Relaxed structures: P63/mmc Ti2AlN(0001) on P63mc AlN(0001)A

4 cells of Ti2AlN(0001) on 4 of AlN(0001)A, with [2-1-10] along [11-20]; the film is strained by +4.2% and +4.2% in the plane and −2.3% along its normal. The learned potential PET-MAD placed the film on the substrate, for up to three pairs of terminations. DFT then relaxed up to 6 Å on each side of the interface, with the rest of the substrate held and the rest of the film rigid, and the same atoms of each slab alone.

The interface (44 Al, 44 N and 16 Ti atoms), relaxed in r2SCAN+rVV10:
104
Lattice="6.2031 0 0 -3.1016 5.3721 0 0 0 48" pbc="T T F"
N 1.55 0.866 7.031
N -0.026 3.592 7.03
N 3.122 3.594 7.027
Al -1.552 4.475 7.477
Al 0.213 1.912 7.564
Al 2.885 1.915 7.562
Al 1.548 4.227 7.563
N -0.023 1.776 9.418
N 3.123 1.777 9.417
N -1.551 4.476 9.446
N 1.55 4.501 9.417
Al 1.55 0.866 9.992
Al 4.651 0.894 10.018
Al -0.026 3.595 9.992
Al 3.126 3.595 9.992
N 1.551 0.895 11.889
N 4.652 0.895 11.889
N 0 3.581 11.889
N 3.102 3.581 11.889
Al 0 1.791 12.477
Al 3.102 1.791 12.477
Al -1.551 4.477 12.477
Al 1.551 4.477 12.477
N 0 1.791 14.375
N 3.102 1.791 14.375
N -1.551 4.477 14.375
N 1.551 4.477 14.375
Al 1.551 0.895 14.963
Al 4.652 0.895 14.963
Al 0 3.581 14.963
Al 3.102 3.581 14.963
N 1.551 0.895 16.861
N 4.652 0.895 16.861
N 0 3.581 16.861
N 3.102 3.581 16.861
Al 0 1.791 17.449
Al 3.102 1.791 17.449
Al -1.551 4.477 17.449
Al 1.551 4.477 17.449
N 0 1.791 19.347
N 3.102 1.791 19.347
N -1.551 4.477 19.347
N 1.551 4.477 19.347
Al 1.551 0.895 19.935
Al 4.652 0.895 19.935
Al 0 3.581 19.935
Al 3.102 3.581 19.935
N 1.551 0.895 21.832
N 4.652 0.895 21.832
N 0 3.581 21.832
N 3.102 3.581 21.832
Al 0 1.791 22.421
Al 3.102 1.791 22.421
Al -1.551 4.477 22.421
Al 1.551 4.477 22.421
N 0 1.79 24.337
N 3.101 1.798 24.316
N -1.558 4.472 24.316
N 1.558 4.472 24.316
Al 1.565 0.886 24.893
Al 4.637 0.886 24.893
Al 0 3.598 24.893
Al 3.102 3.581 24.93
N 1.571 0.882 26.784
N 4.63 0.881 26.783
N 0 3.605 26.783
N 3.102 3.58 26.866
Al -0.001 1.79 27.233
Al 3.101 1.771 27.465
Al -1.535 4.485 27.464
Al 1.535 4.484 27.462
N -0.005 1.791 29.038
Ti 1.493 0.926 30.022
Ti 4.705 0.925 30.02
Ti -0.002 3.516 30.019
Ti 3.096 3.582 30.054
N 1.557 2.687 31.165
N 4.645 2.687 31.166
N -0.003 5.371 31.169
N 3.101 5.362 31.165
Ti 0.002 1.786 32.303
Ti 3.103 1.778 32.26
Ti -1.542 4.478 32.26
Ti 1.544 4.478 32.261
Al 1.546 0.895 34.476
Al 4.648 0.895 34.476
Al -0.005 3.581 34.476
Al 3.097 3.581 34.476
Ti -0.007 1.79 36.654
Ti 3.094 1.79 36.654
Ti -1.558 4.476 36.654
Ti 1.543 4.476 36.654
N 3.094 0.001 37.76
N 6.196 0.001 37.76
N 1.543 2.687 37.76
N 4.645 2.687 37.76
Ti 1.544 0.894 38.887
Ti 4.646 0.894 38.887
Ti -0.006 3.58 38.887
Ti 3.095 3.58 38.887
Al -0.002 1.787 41.076
Al 3.1 1.787 41.076
Al -1.552 4.473 41.076
Al 1.549 4.473 41.076

The strained slab of P63/mmc Ti2AlN(0001) alone (8 Al, 8 N and 16 Ti atoms), relaxed in r2SCAN+rVV10:
32
Lattice="6.2031 0 0 -3.1016 5.3721 0 0 0 24" pbc="T T F"
Ti 1.545 0.889 6.482
Ti 4.647 0.889 6.482
Ti -0.005 3.575 6.482
Ti 3.096 3.575 6.482
N 1.551 2.677 7.551
N 4.652 2.677 7.551
N 0 5.363 7.551
N 3.101 5.363 7.551
Ti 0.002 1.78 8.677
Ti 3.104 1.78 8.677
Ti -1.548 4.466 8.677
Ti 1.553 4.466 8.677
Al 1.55 0.888 10.887
Al 4.651 0.888 10.887
Al -0.001 3.574 10.887
Al 3.1 3.574 10.887
Ti -0.004 1.783 13.065
Ti 3.098 1.783 13.065
Ti -1.555 4.469 13.065
Ti 1.547 4.469 13.065
N 1.547 2.679 14.171
N 4.648 2.679 14.171
N -0.004 5.365 14.171
N 3.098 5.365 14.171
Ti 1.548 0.887 15.298
Ti 4.649 0.887 15.298
Ti -0.003 3.573 15.298
Ti 3.099 3.573 15.298
Al 0.002 1.78 17.487
Al 3.104 1.78 17.487
Al -1.549 4.466 17.487
Al 1.553 4.466 17.487

The interface (44 Al, 44 N and 16 Ti atoms), relaxed in r2SCAN+rVV10:
104
Lattice="6.2031 0 0 -3.1016 5.3721 0 0 0 48" pbc="T T F"
Al -1.546 2.681 7.009
N 4.655 1.018 7.852
N -0.107 3.517 7.854
N 3.211 3.513 7.855
N 1.551 0.893 8.091
Al 1.553 4.474 8.255
Al 0.09 1.737 8.611
Al 3.015 1.736 8.611
Al -1.551 4.574 8.61
N 1.552 4.478 10.271
N -0.014 1.797 10.474
N 3.109 1.798 10.475
N -1.55 4.465 10.473
Al 1.548 0.896 11.027
Al 4.65 0.883 11.01
Al 0.013 3.588 11.009
Al 3.09 3.588 11.011
N 1.551 0.895 12.904
N 4.652 0.895 12.904
N 0 3.581 12.904
N 3.102 3.581 12.904
Al 0 1.791 13.493
Al 3.102 1.791 13.493
Al -1.551 4.477 13.493
Al 1.551 4.477 13.493
N 0 1.791 15.39
N 3.102 1.791 15.39
N -1.551 4.477 15.39
N 1.551 4.477 15.39
Al 1.551 0.895 15.979
Al 4.652 0.895 15.979
Al 0 3.581 15.979
Al 3.102 3.581 15.979
N 1.551 0.895 17.876
N 4.652 0.895 17.876
N 0 3.581 17.876
N 3.102 3.581 17.876
Al 0 1.791 18.465
Al 3.102 1.791 18.465
Al -1.551 4.477 18.465
Al 1.551 4.477 18.465
N 0 1.791 20.362
N 3.102 1.791 20.362
N -1.551 4.477 20.362
N 1.551 4.477 20.362
Al 1.551 0.895 20.95
Al 4.652 0.895 20.95
Al 0 3.581 20.95
Al 3.102 3.581 20.95
N 1.551 0.895 22.848
N 4.652 0.895 22.848
N 0 3.581 22.848
N 3.102 3.581 22.848
Al -0.01 1.797 23.437
Al 3.112 1.797 23.438
Al -1.551 4.465 23.438
Al 1.551 4.477 23.432
N -0.015 1.799 25.338
N 3.116 1.799 25.339
N -1.551 4.46 25.339
N 1.551 4.477 25.311
Al 1.551 0.896 25.802
Al 4.653 0.854 25.968
Al 0.036 3.602 25.968
Al 3.066 3.602 25.969
N 1.55 0.896 27.683
N 4.653 0.898 27.847
N -0.002 3.58 27.847
N 3.104 3.58 27.849
Al 0.007 1.787 28.107
Al 3.094 1.786 28.106
Al -1.55 4.486 28.106
Ti 4.65 0.923 30.042
Ti -0.025 3.57 30.042
Ti 3.122 3.57 30.038
Ti 1.549 0.897 30.153
N -1.549 2.685 31.211
N 1.553 2.693 31.21
N 0.006 5.369 31.212
N 3.097 5.368 31.211
Ti -0.001 1.791 32.328
Ti 3.112 1.794 32.328
Ti -1.548 4.467 32.328
Ti 1.555 4.475 32.288
Al 1.549 0.897 34.524
Al 4.65 0.897 34.524
Al -0.002 3.584 34.524
Al 3.099 3.584 34.524
Ti -0.005 1.792 36.702
Ti 3.097 1.792 36.702
Ti -1.556 4.478 36.702
Ti 1.546 4.478 36.702
N 3.097 0.003 37.808
N 6.198 0.003 37.808
N 1.546 2.689 37.808
N 4.647 2.689 37.808
Ti 1.547 0.896 38.935
Ti 4.649 0.896 38.935
Ti -0.004 3.582 38.935
Ti 3.098 3.582 38.935
Al 0.001 1.79 41.124
Al 3.103 1.79 41.124
Al -1.55 4.476 41.124
Al 1.552 4.476 41.124
